Relaxed structures from a DFT study of an adlayer of NH on Si/Ti-terminated C54-TiSi2(131) (axes a < b < c)

They can include metastable forms and reference structures, such as a clean host or a free molecule. Learned potentials proposed many of the starting structures, and made any amorphous part.

A slab (H12N12Si48Ti24), relaxed in rev-vdW-DF2 with the first 36 atoms held:
96
Lattice="11.2998 0 0 -0.3276 9.7828 0 0 0 25" pbc="T T F"
Ti 2.534 0.134 6.02
Si -0.004 1.211 6
Si 8.731 2.317 6.04
Ti 6.192 3.394 6.02
Si 3.653 4.472 6
Si 1.088 5.578 6.04
Ti 9.849 6.655 6.02
Si 7.311 7.733 6
Si 4.746 8.839 6.04
Si 6.667 0.95 6.575
Si 4.103 2.057 6.615
Ti 1.564 3.134 6.596
Si 10.325 4.211 6.575
Si 7.76 5.317 6.615
Ti 5.221 6.395 6.596
Si 2.682 7.472 6.575
Si 0.117 8.578 6.615
Ti 8.879 9.656 6.596
Si 4.083 0.167 8.302
Si 1.518 1.274 8.342
Ti 10.279 2.351 8.322
Si 7.74 3.428 8.302
Si 5.175 4.535 8.342
Ti 2.636 5.612 8.322
Si 0.098 6.689 8.302
Si 8.832 7.796 8.342
Ti 6.294 8.873 8.322
Si 8.189 1.013 8.918
Ti 5.651 2.09 8.898
Si 3.112 3.168 8.878
Si 0.547 4.274 8.918
Ti 9.308 5.351 8.898
Si 6.769 6.428 8.878
Si 4.204 7.535 8.918
Ti 1.666 8.612 8.898
Si 10.427 9.69 8.878
Si 4.124 5.646 10.548
Si 5.572 0.244 10.616
Si 0.47 2.378 10.599
Si 9.268 3.438 10.631
Si 1.644 6.733 10.615
Si 7.747 8.985 10.607
Ti 3.039 1.342 10.749
Ti 6.729 4.625 10.714
Ti 10.385 7.828 10.676
Si 4.657 3.24 11.111
Si 8.213 6.667 11.069
Si 7.196 2.132 11.212
Si 10.883 5.379 11.21
Ti 5.681 7.582 11.229
Si 3.225 8.66 11.166
Si 0.64 9.756 11.16
Ti 9.683 1.019 11.399
Ti 2.065 4.262 11.385
Si 8.457 4.776 12.521
Si 0.642 7.775 12.846
Si 8.959 8.681 12.759
Si 4.674 1.486 12.862
Si 5.551 5.656 12.855
Ti 3.118 6.743 12.854
Ti 7.006 0.248 12.953
Ti 10.721 3.448 12.993
Si 1.804 2.325 13.054
Si 3.623 4.245 13.436
Si 11.169 0.726 13.453
Ti 6.47 3.269 13.525
Si 1.172 5.347 13.6
Ti 9.879 6.456 13.612
Si 5.07 8.292 13.586
Ti 2.365 9.654 13.568
Si 8.85 1.809 13.823
N 8.609 3.589 13.866
N 4.559 2.903 14.185
N 0.415 9.091 14.184
Si 7.557 6.857 14.445
N 3.522 8.175 14.405
N 11.058 4.923 14.509
N 6.427 5.428 14.491
N 7.293 1.491 14.56
N 2.308 1.573 14.61
N 2.661 5.228 14.595
N 10.333 1.626 14.746
N 6.446 8.252 14.713
H 8.692 4.04 14.789
H 4.091 2.494 15.011
H 0.123 8.815 15.131
H 1.562 1.58 15.319
H 5.748 5.474 15.268
N 8.942 6.724 15.422
H 3.472 7.897 15.391
H 7.124 1.17 15.516
H 11.117 4.7 15.509
H 2.828 5.47 15.577
H 10.533 1.738 15.744
H 6.389 8.62 15.67
H 9.046 6.229 16.311

A slab (H14N14Si48Ti24), relaxed in rev-vdW-DF2 with the first 36 atoms held:
100
Lattice="11.2998 0 0 -0.3276 9.7828 0 0 0 25" pbc="T T F"
Ti 2.534 0.134 6.02
Si -0.004 1.211 6
Si 8.731 2.317 6.04
Ti 6.192 3.394 6.02
Si 3.653 4.472 6
Si 1.088 5.578 6.04
Ti 9.849 6.655 6.02
Si 7.311 7.733 6
Si 4.746 8.839 6.04
Si 6.667 0.95 6.575
Si 4.103 2.057 6.615
Ti 1.564 3.134 6.596
Si 10.325 4.211 6.575
Si 7.76 5.317 6.615
Ti 5.221 6.395 6.596
Si 2.682 7.472 6.575
Si 0.117 8.578 6.615
Ti 8.879 9.656 6.596
Si 4.083 0.167 8.302
Si 1.518 1.274 8.342
Ti 10.279 2.351 8.322
Si 7.74 3.428 8.302
Si 5.175 4.535 8.342
Ti 2.636 5.612 8.322
Si 0.098 6.689 8.302
Si 8.832 7.796 8.342
Ti 6.294 8.873 8.322
Si 8.189 1.013 8.918
Ti 5.651 2.09 8.898
Si 3.112 3.168 8.878
Si 0.547 4.274 8.918
Ti 9.308 5.351 8.898
Si 6.769 6.428 8.878
Si 4.204 7.535 8.918
Ti 1.666 8.612 8.898
Si 10.427 9.69 8.878
Si 0.498 2.4 10.542
Si 9.252 3.448 10.541
Si 7.755 8.917 10.524
Si 4.051 5.719 10.588
Si 1.591 6.694 10.556
Si 5.574 0.235 10.66
Ti 3.051 1.348 10.712
Ti 6.74 4.638 10.719
Ti 10.331 7.892 10.754
Si 4.543 3.4 10.92
Si 3.187 8.653 11.146
Ti 9.632 1.087 11.239
Si 7.184 2.142 11.223
Si 10.866 5.391 11.187
Ti 2.005 4.308 11.317
Ti 5.593 7.57 11.319
Si 0.769 0.321 11.741
Si 8.003 6.905 11.928
Si 8.662 4.707 12.428
Si 0.939 7.921 12.434
Si 4.785 1.596 12.6
Si 5.397 5.396 12.838
Si 9.136 8.931 12.818
Ti 7.091 0.126 12.936
Ti 10.839 3.344 12.93
Si 2.263 2.402 12.997
Ti 3.11 6.641 12.977
Ti 2.466 9.711 13.592
Si 9.003 1.768 13.679
Ti 10.16 6.521 13.716
Si 4.987 8.305 13.749
Ti 6.495 3.215 13.848
N 8.647 3.563 13.81
Si 1.322 5.031 13.774
N 0.995 6.821 13.848
N 4.976 0.316 13.853
Si 3.859 3.771 14.052
Si 0.28 0.373 14.208
Si 7.511 6.787 14.319
N 10.152 8.734 14.306
N 6.447 5.369 14.406
N 7.509 1.403 14.527
N 11.081 4.669 14.517
N 3.49 7.914 14.547
N 10.526 1.738 14.617
H 8.833 4.009 14.719
H 1.144 7.3 14.747
N 6.493 8.192 14.706
H 5.03 0.76 14.787
N 2.785 5.008 14.768
N 1.635 0.096 15.215
N 4.994 3.102 15.193
H 5.847 5.425 15.239
H 9.63 8.687 15.192
N 8.888 6.54 15.309
H 7.419 1.045 15.482
H 10.965 4.356 15.487
H 3.406 7.703 15.547
H 10.622 2.123 15.566
H 2.867 5.369 15.724
H 6.557 8.558 15.665
H 1.254 9.212 15.992
H 8.845 5.832 16.05
H 5.107 3.413 16.164

A slab (H14N14Si48Ti24), relaxed in rev-vdW-DF2 with the first 36 atoms held:
100
Lattice="11.2998 0 0 -0.3276 9.7828 0 0 0 25" pbc="T T F"
Ti 2.534 0.134 6.02
Si -0.004 1.211 6
Si 8.731 2.317 6.04
Ti 6.192 3.394 6.02
Si 3.653 4.472 6
Si 1.088 5.578 6.04
Ti 9.849 6.655 6.02
Si 7.311 7.733 6
Si 4.746 8.839 6.04
Si 6.667 0.95 6.575
Si 4.103 2.057 6.615
Ti 1.564 3.134 6.596
Si 10.325 4.211 6.575
Si 7.76 5.317 6.615
Ti 5.221 6.395 6.596
Si 2.682 7.472 6.575
Si 0.117 8.578 6.615
Ti 8.879 9.656 6.596
Si 4.083 0.167 8.302
Si 1.518 1.274 8.342
Ti 10.279 2.351 8.322
Si 7.74 3.428 8.302
Si 5.175 4.535 8.342
Ti 2.636 5.612 8.322
Si 0.098 6.689 8.302
Si 8.832 7.796 8.342
Ti 6.294 8.873 8.322
Si 8.189 1.013 8.918
Ti 5.651 2.09 8.898
Si 3.112 3.168 8.878
Si 0.547 4.274 8.918
Ti 9.308 5.351 8.898
Si 6.769 6.428 8.878
Si 4.204 7.535 8.918
Ti 1.666 8.612 8.898
Si 10.427 9.69 8.878
Si 9.249 3.42 10.517
Si 7.791 8.925 10.549
Si 5.608 0.223 10.633
Si 0.461 2.428 10.595
Si 4.07 5.705 10.56
Ti 3.107 1.313 10.685
Ti 6.719 4.623 10.701
Si 1.577 6.768 10.701
Ti 10.331 7.877 10.772
Si 4.602 3.339 11.014
Si 0.944 0.091 11.059
Si 10.864 5.384 11.14
Ti 9.675 1.076 11.248
Si 7.195 2.11 11.213
Si 3.201 8.631 11.201
Ti 5.64 7.578 11.278
Ti 2.046 4.295 11.394
Si 8.015 6.87 11.868
Si 8.585 4.651 12.36
Si 4.685 1.605 12.736
Si 1.744 2.161 12.74
Si 5.482 5.596 12.834
Si 0.598 8.244 12.816
Ti 10.716 3.42 12.927
Si 9.279 8.976 12.907
Ti 7.124 0.138 12.952
Ti 3.052 6.717 12.958
Si 3.634 4.165 13.416
Ti 6.542 3.285 13.513
Ti 10.038 6.383 13.515
Ti 2.569 9.73 13.597
Si 5.005 8.246 13.706
N 5.06 0.236 13.84
Si 8.993 1.763 13.781
N 8.624 3.554 13.784
Si 1.214 5.085 13.755
N 0.913 6.859 13.895
N 10.711 9.168 14.089
N 4.569 2.826 14.16
Si 7.558 6.827 14.298
Si 0.532 0.97 14.424
N 6.479 5.376 14.409
N 7.426 1.455 14.52
N 11.018 4.68 14.528
N 3.492 7.929 14.559
H 8.733 4.038 14.686
N 2.698 4.961 14.691
N 6.503 8.193 14.67
H 5.142 0.554 14.816
N 10.399 1.857 14.895
H 1.051 7.162 14.87
H 4.191 2.473 15.049
H 10.527 8.665 14.975
H 5.859 5.428 15.231
N 8.982 6.683 15.228
N 1.912 0.569 15.34
H 7.316 1.128 15.486
H 10.935 4.468 15.529
H 3.451 7.593 15.528
H 6.577 8.594 15.614
H 10.391 2.465 15.718
H 2.92 5.175 15.667
H 9.036 6.135 16.092
H 1.533 9.745 16.169

A slab (H14N14Si48Ti24), relaxed in rev-vdW-DF2 with the first 36 atoms held:
100
Lattice="11.2998 0 0 -0.3276 9.7828 0 0 0 25" pbc="T T F"
Ti 2.534 0.134 6.02
Si -0.004 1.211 6
Si 8.731 2.317 6.04
Ti 6.192 3.394 6.02
Si 3.653 4.472 6
Si 1.088 5.578 6.04
Ti 9.849 6.655 6.02
Si 7.311 7.733 6
Si 4.746 8.839 6.04
Si 6.667 0.95 6.575
Si 4.103 2.057 6.615
Ti 1.564 3.134 6.596
Si 10.325 4.211 6.575
Si 7.76 5.317 6.615
Ti 5.221 6.395 6.596
Si 2.682 7.472 6.575
Si 0.117 8.578 6.615
Ti 8.879 9.656 6.596
Si 4.083 0.167 8.302
Si 1.518 1.274 8.342
Ti 10.279 2.351 8.322
Si 7.74 3.428 8.302
Si 5.175 4.535 8.342
Ti 2.636 5.612 8.322
Si 0.098 6.689 8.302
Si 8.832 7.796 8.342
Ti 6.294 8.873 8.322
Si 8.189 1.013 8.918
Ti 5.651 2.09 8.898
Si 3.112 3.168 8.878
Si 0.547 4.274 8.918
Ti 9.308 5.351 8.898
Si 6.769 6.428 8.878
Si 4.204 7.535 8.918
Ti 1.666 8.612 8.898
Si 10.427 9.69 8.878
Si 5.573 0.174 10.567
Si 0.378 2.488 10.601
Si 4.141 5.665 10.55
Si 1.615 6.728 10.632
Si 7.715 8.989 10.608
Ti 3.065 1.369 10.734
Si 9.212 3.51 10.666
Ti 6.706 4.613 10.721
Ti 10.424 7.901 10.732
Si 8.199 6.665 10.936
Si 0.855 0.184 10.967
Si 7.197 2.13 11.152
Si 10.849 5.41 11.225
Si 3.225 8.635 11.223
Ti 9.623 1.061 11.297
Ti 1.983 4.304 11.307
Ti 5.668 7.568 11.326
Si 4.438 3.6 11.783
Si 4.948 1.409 12.45
Si 8.459 4.877 12.611
Si 0.978 8.125 12.566
Si 9.103 8.716 12.845
Si 1.7 2.104 12.858
Ti 7.096 0.14 12.976
Ti 10.751 3.428 12.958
Si 5.98 5.7 13.038
Ti 3.204 6.594 12.959
Ti 6.475 3.197 13.607
Si 1.345 5.038 13.725
Si 9.019 1.769 13.752
N 8.655 3.579 13.845
Ti 10.19 6.519 13.791
N 1.059 6.839 13.825
Si 4.998 8.293 13.783
N 4.99 0.305 13.86
Ti 2.536 9.77 13.857
Si 7.589 7.122 14.068
Si 3.915 3.623 14.196
Si 0.345 0.375 14.338
N 2.84 2.208 14.312
N 10.21 8.753 14.313
N 7.503 1.415 14.545
N 11.138 4.71 14.565
N 2.878 4.986 14.645
N 3.479 7.911 14.565
N 10.501 1.708 14.743
H 5.164 0.778 14.757
H 8.74 3.968 14.797
H 1.217 7.243 14.76
N 6.466 8.32 14.759
H 2.362 2.17 15.224
N 5.288 3.36 15.196
N 8.774 6.586 15.227
H 9.687 8.697 15.203
N 1.616 0.051 15.454
H 7.431 1.164 15.537
H 11.055 4.358 15.524
H 3.405 7.558 15.525
H 2.988 5.355 15.598
H 10.519 2.059 15.71
H 6.569 8.69 15.71
H 5.226 2.697 15.976
H 8.531 5.903 15.951
H 1.184 9.127 16.189

A slab (H16N16Si48Ti24), relaxed in rev-vdW-DF2 with the first 36 atoms held:
104
Lattice="11.2998 0 0 -0.3276 9.7828 0 0 0 25" pbc="T T F"
Ti 2.534 0.134 6.02
Si -0.004 1.211 6
Si 8.731 2.317 6.04
Ti 6.192 3.394 6.02
Si 3.653 4.472 6
Si 1.088 5.578 6.04
Ti 9.849 6.655 6.02
Si 7.311 7.733 6
Si 4.746 8.839 6.04
Si 6.667 0.95 6.575
Si 4.103 2.057 6.615
Ti 1.564 3.134 6.596
Si 10.325 4.211 6.575
Si 7.76 5.317 6.615
Ti 5.221 6.395 6.596
Si 2.682 7.472 6.575
Si 0.117 8.578 6.615
Ti 8.879 9.656 6.596
Si 4.083 0.167 8.302
Si 1.518 1.274 8.342
Ti 10.279 2.351 8.322
Si 7.74 3.428 8.302
Si 5.175 4.535 8.342
Ti 2.636 5.612 8.322
Si 0.098 6.689 8.302
Si 8.832 7.796 8.342
Ti 6.294 8.873 8.322
Si 8.189 1.013 8.918
Ti 5.651 2.09 8.898
Si 3.112 3.168 8.878
Si 0.547 4.274 8.918
Ti 9.308 5.351 8.898
Si 6.769 6.428 8.878
Si 4.204 7.535 8.918
Ti 1.666 8.612 8.898
Si 10.427 9.69 8.878
Si 7.793 8.904 10.543
Si 5.595 0.178 10.617
Si 0.444 2.429 10.57
Si 9.248 3.442 10.559
Si 4.057 5.75 10.602
Ti 3.111 1.358 10.741
Ti 6.726 4.598 10.71
Si 1.606 6.817 10.704
Ti 10.381 7.876 10.747
Si 4.511 3.439 10.969
Si 0.911 0.117 11.056
Si 10.877 5.392 11.059
Si 7.246 2.099 11.215
Ti 9.648 1.051 11.258
Ti 2.001 4.341 11.27
Ti 5.668 7.547 11.304
Si 3.211 8.68 11.313
Si 8.113 6.732 11.623
Si 5.025 1.603 12.547
Si 8.548 4.563 12.495
Si 1.961 2.324 12.81
Ti 10.75 3.455 12.787
Si 9.258 8.874 12.841
Si 5.418 5.371 12.87
Si 0.687 8.277 12.868
Ti 7.183 0.087 12.956
Ti 3.153 6.689 12.971
Ti 10.188 6.308 13.439
Si 1.421 5.035 13.693
Si 5.04 8.266 13.711
N 5.077 0.296 13.801
Ti 6.623 3.228 13.828
Ti 2.983 0.02 13.855
N 0.53 1.924 13.878
N 8.788 3.438 13.943
N 1.061 6.829 13.865
Si 9.05 1.654 14.052
Si 7.645 6.917 14.084
N 10.614 8.894 14.126
N 3.077 2.262 14.252
Si 4.098 3.739 14.312
N 6.619 5.458 14.271
N -0.099 4.625 14.447
N 7.398 1.369 14.576
H 0.67 2.615 14.645
N 3.541 7.973 14.586
N 6.552 8.208 14.636
H 5.234 0.694 14.741
N 2.864 4.969 14.739
H 8.946 3.974 14.809
Si 0.197 0.574 14.934
H 1.125 7.095 14.86
H 10.296 8.219 14.864
N 9.045 6.689 15.076
H 2.614 2.174 15.172
H 6.176 5.415 15.201
N 5.356 3.395 15.435
H 11.053 4.379 15.433
H 7.184 1.007 15.513
N 10.033 1.292 15.536
H 3.501 7.616 15.545
N 1.732 0.178 15.564
H 6.664 8.542 15.603
H 2.859 5.323 15.704
H 8.993 6.073 15.895
H 5.202 2.634 16.105
H 9.491 0.832 16.27
H 1.467 9.207 16.254

A slab (H16N16Si48Ti24), relaxed in rev-vdW-DF2 with the first 36 atoms held:
104
Lattice="11.2998 0 0 -0.3276 9.7828 0 0 0 25" pbc="T T F"
Ti 2.534 0.134 6.02
Si -0.004 1.211 6
Si 8.731 2.317 6.04
Ti 6.192 3.394 6.02
Si 3.653 4.472 6
Si 1.088 5.578 6.04
Ti 9.849 6.655 6.02
Si 7.311 7.733 6
Si 4.746 8.839 6.04
Si 6.667 0.95 6.575
Si 4.103 2.057 6.615
Ti 1.564 3.134 6.596
Si 10.325 4.211 6.575
Si 7.76 5.317 6.615
Ti 5.221 6.395 6.596
Si 2.682 7.472 6.575
Si 0.117 8.578 6.615
Ti 8.879 9.656 6.596
Si 4.083 0.167 8.302
Si 1.518 1.274 8.342
Ti 10.279 2.351 8.322
Si 7.74 3.428 8.302
Si 5.175 4.535 8.342
Ti 2.636 5.612 8.322
Si 0.098 6.689 8.302
Si 8.832 7.796 8.342
Ti 6.294 8.873 8.322
Si 8.189 1.013 8.918
Ti 5.651 2.09 8.898
Si 3.112 3.168 8.878
Si 0.547 4.274 8.918
Ti 9.308 5.351 8.898
Si 6.769 6.428 8.878
Si 4.204 7.535 8.918
Ti 1.666 8.612 8.898
Si 10.427 9.69 8.878
Si 5.588 0.215 10.59
Ti 3.062 1.322 10.612
Si 0.489 2.418 10.575
Si 4.132 5.622 10.583
Si 1.642 6.727 10.622
Si 7.779 8.929 10.565
Si 9.264 3.502 10.677
Ti 6.738 4.584 10.731
Ti 10.395 7.85 10.727
Si 7.241 2.106 11.131
Si 8.229 6.6 11.1
Si 0.906 0.14 11.208
Ti 5.667 7.562 11.198
Si 3.246 8.702 11.174
Ti 9.672 1.042 11.301
Si 4.632 3.232 11.315
Ti 2.027 4.313 11.291
Si 10.877 5.398 11.255
Si 0.906 7.972 12.572
Si 4.714 1.145 12.704
Ti 7.088 0.153 12.779
Si 2.398 2.412 12.827
Si 8.371 4.845 12.826
Si 5.653 5.645 12.796
Si 9.327 8.829 12.841
Ti 10.864 3.385 12.865
Ti 3.186 6.829 12.858
Ti 6.496 2.833 13.575
Ti 2.337 9.773 13.614
Ti 10.319 6.473 13.754
N 7.882 8.36 13.845
Si 9.102 1.67 13.899
N 0.921 1.85 13.857
N 8.664 3.432 13.924
Si 1.411 4.968 13.935
N 4.283 5.297 13.915
N 1.177 6.754 13.957
Si 5.231 8.358 13.97
N 6.992 5.52 14.085
N 10.427 8.739 14.305
Si 3.725 3.672 14.401
N 3.546 8.255 14.406
N 7.479 1.225 14.483
N 11.067 4.628 14.481
H 7.957 9.043 14.626
H 1.191 2.365 14.722
Si 0.252 0.468 14.817
H 6.693 4.875 14.845
H 4.519 5.735 14.823
H 8.768 3.778 14.891
Si 7.54 7.001 14.896
H 1.236 7.24 14.865
N 5.19 3.064 15.1
H 9.918 8.416 15.155
N 2.392 4.369 15.316
H 7.251 0.933 15.439
N 10.151 1.387 15.354
H 10.849 4.205 15.391
H 3.332 8.003 15.378
N 1.755 0.082 15.516
N 9.077 6.635 15.518
N 6.067 7.705 15.472
H 5.093 2.226 15.686
H 1.895 3.883 16.064
H 9.625 1.037 16.162
H 9.166 5.874 16.197
H 5.494 7.295 16.212
H 1.524 9.16 16.25

A slab (H16N16Si48Ti24), relaxed in rev-vdW-DF2 with the first 36 atoms held:
104
Lattice="11.2998 0 0 -0.3276 9.7828 0 0 0 25" pbc="T T F"
Ti 2.534 0.134 6.02
Si -0.004 1.211 6
Si 8.731 2.317 6.04
Ti 6.192 3.394 6.02
Si 3.653 4.472 6
Si 1.088 5.578 6.04
Ti 9.849 6.655 6.02
Si 7.311 7.733 6
Si 4.746 8.839 6.04
Si 6.667 0.95 6.575
Si 4.103 2.057 6.615
Ti 1.564 3.134 6.596
Si 10.325 4.211 6.575
Si 7.76 5.317 6.615
Ti 5.221 6.395 6.596
Si 2.682 7.472 6.575
Si 0.117 8.578 6.615
Ti 8.879 9.656 6.596
Si 4.083 0.167 8.302
Si 1.518 1.274 8.342
Ti 10.279 2.351 8.322
Si 7.74 3.428 8.302
Si 5.175 4.535 8.342
Ti 2.636 5.612 8.322
Si 0.098 6.689 8.302
Si 8.832 7.796 8.342
Ti 6.294 8.873 8.322
Si 8.189 1.013 8.918
Ti 5.651 2.09 8.898
Si 3.112 3.168 8.878
Si 0.547 4.274 8.918
Ti 9.308 5.351 8.898
Si 6.769 6.428 8.878
Si 4.204 7.535 8.918
Ti 1.666 8.612 8.898
Si 10.427 9.69 8.878
Si 5.611 0.202 10.61
Si 0.471 2.421 10.6
Si 9.225 3.448 10.573
Si 4.097 5.721 10.553
Si 7.806 8.909 10.56
Ti 3.128 1.288 10.652
Ti 6.731 4.606 10.67
Si 1.591 6.775 10.692
Ti 10.358 7.864 10.751
Si 4.589 3.359 10.965
Si 0.939 0.11 11.11
Si 10.857 5.365 11.126
Ti 9.635 1.085 11.314
Si 7.137 2.107 11.281
Ti 2.079 4.324 11.323
Ti 5.673 7.571 11.277
Si 3.216 8.65 11.258
Si 8.081 6.719 11.721
Si 8.436 4.466 12.553
Si 4.857 1.659 12.727
Si 2.047 2.283 12.677
Ti 10.761 3.436 12.821
Si 5.582 5.525 12.807
Si 0.6 8.242 12.833
Ti 3.109 6.703 12.935
Si 9.255 8.887 12.87
Ti 7.16 0.114 12.966
Si 3.721 4.175 13.364
Ti 10.054 6.296 13.48
Si 1.256 5.079 13.683
Si 5.04 8.252 13.659
Ti 2.56 9.684 13.711
N 5.049 0.257 13.827
N 0.951 6.83 13.858
N 0.804 2.03 13.955
Si 9.082 1.71 14.081
N 8.648 3.497 14.1
N 10.649 8.995 14.124
N 4.735 2.877 14.15
Si 7.603 6.864 14.215
N 6.492 5.43 14.441
N 11.081 4.642 14.483
N 3.55 7.911 14.544
N 2.728 4.91 14.636
N 6.528 8.201 14.637
N 7.464 1.291 14.677
H 1.146 2.642 14.721
H 5.163 0.55 14.808
H 9.1 4.075 14.821
H 1.059 7.103 14.846
Si 0.293 0.666 14.933
H 4.194 2.486 14.938
Ti 6.687 3.253 14.892
H 10.37 8.335 14.885
H 5.861 5.675 15.221
N 9.01 6.684 15.183
H 11.008 4.259 15.432
N 1.836 0.188 15.5
H 7.434 0.751 15.548
N 10.14 1.406 15.532
H 3.537 7.613 15.525
H 2.957 5.154 15.604
H 6.577 8.537 15.609
H 8.996 6.109 16.031
H 1.614 9.272 16.24
H 9.644 1.038 16.346
N 6.524 3.358 16.588
H 6.525 3.416 17.608

A slab (H16N16Si48Ti24), relaxed in rev-vdW-DF2 with the first 36 atoms held:
104
Lattice="11.2998 0 0 -0.3276 9.7828 0 0 0 25" pbc="T T F"
Ti 2.534 0.134 6.02
Si -0.004 1.211 6
Si 8.731 2.317 6.04
Ti 6.192 3.394 6.02
Si 3.653 4.472 6
Si 1.088 5.578 6.04
Ti 9.849 6.655 6.02
Si 7.311 7.733 6
Si 4.746 8.839 6.04
Si 6.667 0.95 6.575
Si 4.103 2.057 6.615
Ti 1.564 3.134 6.596
Si 10.325 4.211 6.575
Si 7.76 5.317 6.615
Ti 5.221 6.395 6.596
Si 2.682 7.472 6.575
Si 0.117 8.578 6.615
Ti 8.879 9.656 6.596
Si 4.083 0.167 8.302
Si 1.518 1.274 8.342
Ti 10.279 2.351 8.322
Si 7.74 3.428 8.302
Si 5.175 4.535 8.342
Ti 2.636 5.612 8.322
Si 0.098 6.689 8.302
Si 8.832 7.796 8.342
Ti 6.294 8.873 8.322
Si 8.189 1.013 8.918
Ti 5.651 2.09 8.898
Si 3.112 3.168 8.878
Si 0.547 4.274 8.918
Ti 9.308 5.351 8.898
Si 6.769 6.428 8.878
Si 4.204 7.535 8.918
Ti 1.666 8.612 8.898
Si 10.427 9.69 8.878
Si 5.599 0.21 10.629
Si 0.409 2.447 10.575
Ti 6.744 4.561 10.635
Si 4.122 5.697 10.606
Si 1.62 6.734 10.646
Si 7.756 8.959 10.582
Ti 3.08 1.334 10.733
Si 9.208 3.475 10.653
Ti 10.415 7.879 10.729
Si 8.212 6.618 10.998
Si 0.861 0.143 11.069
Si 4.535 3.413 11.109
Si 7.217 2.12 11.237
Si 10.867 5.402 11.189
Ti 9.62 1.034 11.331
Ti 1.997 4.3 11.321
Ti 5.703 7.569 11.289
Si 3.24 8.649 11.251
Si 4.914 1.543 12.574
Si 8.425 4.753 12.627
Si 0.93 8.026 12.605
Si 1.934 2.271 12.813
Ti 10.712 3.435 12.827
Si 6.033 5.631 12.81
Ti 3.19 6.617 12.882
Si 9.108 8.695 12.855
Ti 7.099 0.142 12.962
Ti 10.232 6.436 13.697
Si 5.003 8.263 13.691
N 4.987 0.257 13.827
N 0.476 1.781 13.803
Ti 6.45 3.175 13.791
Ti 2.572 9.676 13.809
N 8.658 3.49 13.938
Si 1.414 4.928 13.905
N 4.699 5.034 13.92
N 1.109 6.738 13.898
Si 8.985 1.693 14.015
Si 7.594 7.088 13.983
N 3.017 2.187 14.284
N 10.219 8.646 14.336
N 11.07 4.623 14.475
N 3.507 7.861 14.532
N 7.352 1.39 14.584
H 0.61 2.384 14.643
N 6.42 8.196 14.728
Si 0.055 0.362 14.804
H 5.138 0.654 14.766
Si 3.883 3.661 14.787
H 8.791 3.965 14.843
H 4.947 5.544 14.793
H 1.228 7.204 14.81
H 2.49 1.946 15.145
N 8.767 6.544 15.15
H 9.638 8.378 15.158
N 2.454 4.515 15.324
H 10.879 4.262 15.417
N 1.278 9.777 15.443
H 7.193 1.081 15.549
N 10.005 1.284 15.458
N 5.341 3.193 15.543
H 3.475 7.541 15.507
H 6.507 8.523 15.696
H 8.508 5.824 15.832
H 2.48 5.175 16.104
H 1.317 9.007 16.119
H 9.445 0.872 16.21
H 5.349 2.406 16.198

A slab (H18N18Si48Ti24), relaxed in rev-vdW-DF2 with the first 36 atoms held:
108
Lattice="11.2998 0 0 -0.3276 9.7828 0 0 0 25" pbc="T T F"
Ti 2.534 0.134 6.02
Si -0.004 1.211 6
Si 8.731 2.317 6.04
Ti 6.192 3.394 6.02
Si 3.653 4.472 6
Si 1.088 5.578 6.04
Ti 9.849 6.655 6.02
Si 7.311 7.733 6
Si 4.746 8.839 6.04
Si 6.667 0.95 6.575
Si 4.103 2.057 6.615
Ti 1.564 3.134 6.596
Si 10.325 4.211 6.575
Si 7.76 5.317 6.615
Ti 5.221 6.395 6.596
Si 2.682 7.472 6.575
Si 0.117 8.578 6.615
Ti 8.879 9.656 6.596
Si 4.083 0.167 8.302
Si 1.518 1.274 8.342
Ti 10.279 2.351 8.322
Si 7.74 3.428 8.302
Si 5.175 4.535 8.342
Ti 2.636 5.612 8.322
Si 0.098 6.689 8.302
Si 8.832 7.796 8.342
Ti 6.294 8.873 8.322
Si 8.189 1.013 8.918
Ti 5.651 2.09 8.898
Si 3.112 3.168 8.878
Si 0.547 4.274 8.918
Ti 9.308 5.351 8.898
Si 6.769 6.428 8.878
Si 4.204 7.535 8.918
Ti 1.666 8.612 8.898
Si 10.427 9.69 8.878
Si 5.596 0.205 10.627
Si 0.443 2.427 10.558
Si 9.254 3.465 10.626
Si 4.1 5.687 10.558
Si 1.612 6.726 10.626
Si 7.757 8.949 10.558
Ti 3.091 1.331 10.727
Ti 6.748 4.592 10.726
Ti 10.405 7.854 10.726
Si 0.873 0.129 11.092
Si 4.53 3.39 11.092
Si 8.187 6.651 11.094
Si 7.243 2.143 11.203
Si 10.901 5.405 11.203
Si 3.258 8.665 11.204
Ti 9.646 1.026 11.299
Ti 2.004 4.287 11.299
Ti 5.661 7.548 11.299
Si 4.926 1.486 12.599
Si 8.585 4.747 12.598
Si 0.943 8.008 12.599
Ti 7.11 0.158 12.808
Si 1.963 2.253 12.812
Ti 10.767 3.418 12.808
Si 5.621 5.515 12.811
Ti 3.125 6.679 12.808
Si 9.277 8.775 12.811
Ti 6.651 3.144 13.735
Ti 10.31 6.405 13.734
Ti 2.666 9.666 13.736
N 0.511 1.805 13.819
N 4.17 5.066 13.82
N 7.825 8.328 13.82
N 5.111 0.189 13.902
Si 9.092 1.655 13.949
N 8.768 3.449 13.901
N 1.126 6.71 13.901
Si 1.45 4.916 13.95
Si 5.107 8.177 13.95
N 3.067 2.115 14.278
N 6.727 5.374 14.277
N 10.383 8.635 14.276
N 7.447 1.333 14.491
N 11.106 4.594 14.492
N 3.463 7.854 14.491
H 0.653 2.409 14.655
H 4.312 5.671 14.655
H 7.968 8.932 14.656
Si 0.15 0.365 14.804
H 5.216 0.655 14.817
Si 3.809 3.628 14.806
H 8.871 3.915 14.816
Si 7.465 6.889 14.805
H 1.228 7.176 14.816
H 2.554 1.774 15.121
H 6.213 5.033 15.12
H 9.87 8.29 15.118
N 1.701 0.032 15.432
H 7.211 0.947 15.413
N 10.049 1.222 15.436
N 5.36 3.293 15.433
H 10.868 4.206 15.413
N 2.408 4.486 15.438
N 9.017 6.556 15.431
H 3.227 7.466 15.412
N 6.064 7.744 15.438
H 5.428 2.517 16.098
H 9.088 5.78 16.097
H 1.44 9.037 16.097
H 9.478 0.803 16.175
H 1.837 4.067 16.177
H 5.492 7.324 16.175
